Relaxed surfaces of Hf2SeSO2 (P21)

Miller indices refer to the conventional cell with roughly a = 5.7 Å, b = 5.7 Å, c = 5.7 Å, beta = 90.1°. A slab's termination, or an adsorbate's site, needn't be the most stable one. Unless it was free, the lattice is the bulk crystal's, which may come from another functional.

A (111) slab (16 Hf, 16 O, 8 S and 8 Se atoms), relaxed in r2SCAN with the first 18 atoms held:
48
Lattice="8.1227 0 0 4.0092 7.067 0 0 0 27.1947" pbc="T T F"
Hf 1.567 1.375 11.691
Hf 4.982 2.453 11.667
Hf 10.496 4.919 11.703
O 2.962 2.924 11.813
Se 7.036 0.566 11.997
Hf 6.983 5.276 12.632
O 6.202 3.39 13.091
O 9.025 5.495 13.075
O 5.731 6.886 13.061
Se 4.261 1.299 14.104
S 9.045 2.493 14.133
S 3.593 4.885 14.137
Hf 0.92 0.089 14.969
Hf 6.434 2.555 15.005
Hf 9.637 6.078 14.993
O 7.022 0.559 15.116
Se 6.983 5.268 15.299
Hf 2.92 2.912 15.934
Se 4.503 6.175 7.294
S 7.519 2.698 7.465
S 9.022 7.031 7.473
Se 2.982 2.928 8.008
Hf 2.514 0.223 8.523
Hf 5.59 3.84 8.515
Hf 9.011 4.755 8.47
O 7.031 5.303 8.679
Hf 7.034 0.578 9.213
O 0.967 0.854 9.768
O 5.721 2.164 9.754
O 10.333 5.706 9.772
Se 8.324 3.651 10.832
S 3.658 0.184 10.871
S 4.976 4.868 10.854
O 2.099 1.042 16.4
O 4.972 3.077 16.382
O 9.826 4.55 16.378
S 4.92 0.173 17.338
S 7.739 2.564 17.345
Se 4.222 5.901 17.327
Hf 2.226 0.178 18.299
Hf 5.687 3.598 18.286
Hf 9.051 4.945 18.293
Se 2.937 2.902 18.74
O 6.989 5.26 18.727
Hf 6.998 0.561 19.073
O 0.817 0.578 19.595
O 6.016 2.213 19.623
O 10.065 5.948 19.631

A (10-1) slab (12 Hf, 12 O, 6 S and 6 Se atoms), relaxed in r2SCAN:
36
Lattice="5.7443 0 0 0 8.0707 0 0 0 26.5427" pbc="T T F"
S 3.72 2.722 7.469
Se 4.593 6.404 7.687
O 0.922 3.924 8.239
Hf 3.398 0.473 8.453
Hf 2.434 5.034 8.794
O 1.866 7.083 8.864
Hf 5.359 3.112 9.443
O 5.004 0.972 9.464
O 3.776 4.301 10.156
Se 1.95 1.731 10.285
Hf 0.451 7.566 10.256
S 0.982 5.067 10.906
S 3.832 7.06 11.536
Se 4.829 2.319 12.225
Hf 3.288 4.469 12.211
O 0.9 7.828 12.267
Hf 2.445 1.019 12.899
O 2.002 3.039 13.091
O 4.874 5.037 13.452
Hf 5.317 7.057 13.644
O 3.772 0.248 14.275
Hf 0.416 3.607 14.332
Se 1.957 5.757 14.318
S 0.96 1.016 15.007
S 3.854 3.009 15.636
Hf 3.323 0.51 16.287
Se 4.822 6.344 16.258
O 0.904 3.774 16.387
Hf 2.486 4.963 17.1
O 2.132 7.103 17.079
O 4.738 0.992 17.679
Hf 5.306 3.042 17.749
Hf 0.526 7.603 18.09
O 3.794 4.151 18.304
Se 1.721 1.672 18.856
S 0.848 5.353 19.073

A (11-1) slab (16 Hf, 16 O, 8 S and 8 Se atoms), relaxed in r2SCAN with the first 18 atoms held:
48
Lattice="8.0707 0 0 -4.033 7.0508 0 0 0 27.3022" pbc="T T F"
Hf 3.046 5.328 11.239
S 3.032 0.643 12.024
Hf 0.445 1.465 12.231
O -0.994 2.994 12.172
Hf 5.034 2.531 12.263
Hf -0.436 5.009 12.257
Se 6.336 0.219 13.128
Se 1.744 3.753 13.14
S 5.048 4.934 13.101
O 1.004 0.885 14.162
O 4.287 2.282 14.187
O -0.24 5.798 14.175
Hf 3.046 0.648 14.57
S -1.001 3.014 15.355
O 3.043 5.365 15.503
Hf 7.635 0.329 15.588
Hf 4.483 3.836 15.562
Hf 1.001 4.902 15.594
O -0.062 1.284 7.541
O 5.133 3.011 7.568
O 0.014 4.636 7.57
Hf -0.99 2.975 8.079
O 3.026 0.639 8.491
S 3.021 5.33 8.607
Hf 0.949 0.313 8.907
Hf 3.741 2.631 8.897
Hf 0.357 6.031 8.9
S 1.083 2.608 9.848
Se 5.758 1.294 9.873
Se -1.816 4.97 9.861
O 3.838 3.44 10.823
O 0.992 5.513 10.821
O -3.824 7.003 10.837
S 5.05 0.269 16.394
Se 2.292 2.59 16.416
Se -2.283 6.111 16.439
O -0.29 1.086 17.518
O 5.041 3.311 17.507
O 0.29 4.641 17.52
Hf -0.984 3.019 18.026
O 3.052 0.699 18.625
Hf 1.055 0.14 18.819
Hf 3.52 2.715 18.815
Hf 0.507 6.311 18.766
S 3.035 5.389 19.135
S 1.048 2.421 19.814
Se 5.567 1.566 19.993
Se -1.479 5.122 19.992

A (110) slab (12 Hf, 12 O, 6 S and 6 Se atoms), relaxed in r2SCAN with the first 12 atoms held:
36
Lattice="5.7429 0 0 -0.0752 8.1247 0 0 0 26.5512" pbc="T T F"
S 3.249 2.042 11.562
O 0.485 1.219 12.213
Hf 3.737 4.68 12.22
S 2.268 6.759 12.217
Hf 4.619 0.005 12.81
O 5.033 6.109 13.04
O 2.199 4.078 13.483
Hf 1.78 2.039 13.641
O 3.318 0.776 14.243
Se 5.104 3.333 14.247
Hf 0.898 5.512 14.253
Se 0.413 0.013 14.989
S 3.325 6.423 7.42
S 2.541 2.622 7.915
O 0.406 5.152 8.231
Hf 3.738 0.543 8.429
O 5.271 2.001 8.827
Hf 4.641 4.032 8.79
Hf 1.726 6.009 9.416
O 2.168 0.002 9.477
O 3.316 4.832 10.132
Hf 0.962 1.486 10.211
Se 5.115 7.392 10.228
Se 0.412 4.05 10.967
S 3.166 6.123 15.58
S 2.25 2.67 16.21
Hf 3.705 0.524 16.273
O 0.385 5.295 16.298
O 4.899 2.031 16.995
Hf 4.495 4.135 16.986
O 2.314 0.004 17.653
Hf 1.688 6.061 17.673
Hf 0.792 1.48 17.946
O 3.199 4.939 18.2
Se 5.215 7.477 18.69
Se 0.43 3.77 19.136
